Relaxed crystal structures

TlHgBr3 (Cmcm), relaxed in r2SCAN+rVV10:
{"group": "Cmcm", "cell": {"a": 4.137, "b": 13.511, "c": 10.741}, "sites": [["Tl", "4c", 0, 0.2526, 0.25], ["Hg", "4a", 0, 0, 0], ["Br", "4c", 0, 0.9384, 0.25], ["Br", "8f", 0, 0.3626, 0.5447]]}

CsTlBr4 (I41/a), relaxed in r2SCAN+rVV10:
{"group": "I4_1/a", "origin": 2, "cell": {"a": 7.62, "c": 16.766}, "sites": [["Tl", "4a", 0, 0.25, 0.125], ["Cs", "4b", 0, 0.25, 0.625], ["Br", "16f", 0.1601, 0.0178, 0.212]]}

Fr4TlBr5 (R-3m), relaxed in r2SCAN+rVV10:
{"group": "R-3m", "cell": {"a": 5.109, "c": 62.009}, "sites": [["Tl", "3a", 0, 0, 0], ["Fr", "6c", 0, 0, 0.202], ["Fr", "6c", 0, 0, 0.3942], ["Br", "6c", 0, 0, 0.0961], ["Br", "6c", 0, 0, 0.3072], ["Br", "3b", 0, 0, 0.5]]}

FrTlI2Br2 (C2/c), relaxed in r2SCAN+rVV10:
{"group": "I2/a", "cell": {"a": 7.52, "b": 17.598, "c": 8.302, "beta": 89.5}, "sites": [["Tl", "4e", 0.25, 0.1306, 0], ["Fr", "4e", 0.25, 0.6003, 0], ["I", "8f", -0.0076, 0.2151, 0.1625], ["Br", "8f", 0.4078, 0.0426, 0.2104]]}

Fr4TlIBr4 (P4mm), relaxed in r2SCAN+rVV10:
{"group": "P4mm", "cell": {"a": 4.306, "c": 21.636}, "sites": [["Tl", "1a", 0, 0, 0], ["I", "1b", 0.5, 0.5, 0.0935], ["Fr", "1a", 0, 0, 0.2079], ["Br", "1b", 0.5, 0.5, 0.3073], ["Fr", "1a", 0, 0, 0.4092], ["Br", "1b", 0.5, 0.5, 0.509], ["Fr", "1a", 0, 0, 0.6109], ["Br", "1b", 0.5, 0.5, 0.7108], ["Fr", "1a", 0, 0, 0.8127], ["Br", "1b", 0.5, 0.5, 0.9128]]}

Cs2Tl2IBr3 (R-3m), relaxed in r2SCAN+rVV10:
{"group": "R-3m", "cell": {"a": 4.954, "c": 48.241}, "sites": [["I", "3a", 0, 0, 0], ["Cs", "6c", 0, 0, 0.1217], ["Br", "6c", 0, 0, 0.2559], ["Tl", "6c", 0, 0, 0.3748], ["Br", "3b", 0, 0, 0.5]]}

Fr4TlIBr4 (Cm), relaxed in r2SCAN+rVV10:
{"group": "Cm", "cell": {"a": 6.111, "b": 6.093, "c": 21.618, "beta": 89.5}, "sites": [["Tl", "2a", 0.05, 0, 0], ["I", "2a", 0.5196, 0, 0.0931], ["Fr", "2a", 0.015, 0, 0.2075], ["Br", "2a", 0.5118, 0, 0.3067], ["Fr", "2a", 0.0086, 0, 0.4086], ["Br", "2a", 0.5054, 0, 0.5083], ["Fr", "2a", 0.0022, 0, 0.6103], ["Br", "2a", 0.499, 0, 0.71], ["Fr", "2a", -0.0045, 0, 0.8119], ["Br", "2a", 0.4961, 0, 0.9115]]}

RbTl2IBr2 (P-3m1), relaxed in r2SCAN+rVV10:
{"group": "P-3m1", "cell": {"a": 4.806, "c": 11.8}, "sites": [["Rb", "1a", 0, 0, 0], ["Br", "2d", "1/3", "2/3", 0.1665], ["Tl", "2d", "1/3", "2/3", 0.6775], ["I", "1b", 0, 0, 0.5]]}

Fr4TlIBr4 (R3m), relaxed in r2SCAN+rVV10:
{"group": "R3m", "cell": {"a": 6.086, "c": 37.846}, "sites": [["Tl", "3a", 0, 0, 0.004], ["Br", "3a", 0, 0, 0.096], ["Fr", "3a", 0, 0, 0.1979], ["I", "3a", 0, 0, 0.3028], ["Fr", "3a", 0, 0, 0.4007], ["Br", "3a", 0, 0, 0.4984], ["Fr", "3a", 0, 0, 0.5983], ["Br", "3a", 0, 0, 0.6979], ["Fr", "3a", 0, 0, 0.7981], ["Br", "3a", 0, 0, 0.8991]]}

Fr4TlIBr4 (R3m), relaxed in r2SCAN:
{"group": "R3m", "cell": {"a": 6.168, "c": 38.682}, "sites": [["Tl", "3a", 0, 0, 0.004], ["Br", "3a", 0, 0, 0.0927], ["Fr", "3a", 0, 0, 0.1954], ["I", "3a", 0, 0, 0.3007], ["Fr", "3a", 0, 0, 0.3981], ["Br", "3a", 0, 0, 0.4952], ["Fr", "3a", 0, 0, 0.596], ["Br", "3a", 0, 0, 0.6959], ["Fr", "3a", 0, 0, 0.7955], ["Br", "3a", 0, 0, 0.8948]]}

Fr4TlIBr4 (P4mm), relaxed in r2SCAN+rVV10:
{"group": "P4mm", "cell": {"a": 4.307, "c": 43.203}, "sites": [["Tl", "1a", 0, 0, 0], ["I", "1b", 0.5, 0.5, 0.0473], ["Tl", "1a", 0, 0, 0.0952], ["I", "1b", 0.5, 0.5, 0.1423], ["Fr", "1a", 0, 0, 0.1992], ["Br", "1b", 0.5, 0.5, 0.2492], ["Fr", "1a", 0, 0, 0.3], ["Br", "1b", 0.5, 0.5, 0.3502], ["Fr", "1a", 0, 0, 0.401], ["Br", "1b", 0.5, 0.5, 0.4512], ["Fr", "1a", 0, 0, 0.502], ["Br", "1b", 0.5, 0.5, 0.5523], ["Fr", "1a", 0, 0, 0.6031], ["Br", "1b", 0.5, 0.5, 0.6533], ["Fr", "1a", 0, 0, 0.7041], ["Br", "1b", 0.5, 0.5, 0.7544], ["Fr", "1a", 0, 0, 0.8052], ["Br", "1b", 0.5, 0.5, 0.8554], ["Fr", "1a", 0, 0, 0.9062], ["Br", "1b", 0.5, 0.5, 0.9565]]}

Fr4TlIBr4 (Cmcm), relaxed in r2SCAN+rVV10:
{"group": "Cmcm", "cell": {"a": 4.349, "b": 62.088, "c": 6.003}, "sites": [["Tl", "4c", 0, 0.2795, 0.25], ["I", "4c", 0, 0.2261, 0.25], ["Fr", "4c", 0, 0.6737, 0.25], ["Br", "4c", 0, 0.8251, 0.25], ["Fr", "4c", 0, 0.3753, 0.25], ["Br", "4c", 0, 0.1242, 0.25], ["Fr", "4c", 0, 0.5746, 0.25], ["Br", "4c", 0, 0.9252, 0.25], ["Fr", "4c", 0, 0.4751, 0.25], ["Br", "4c", 0, 0.0248, 0.25]]}
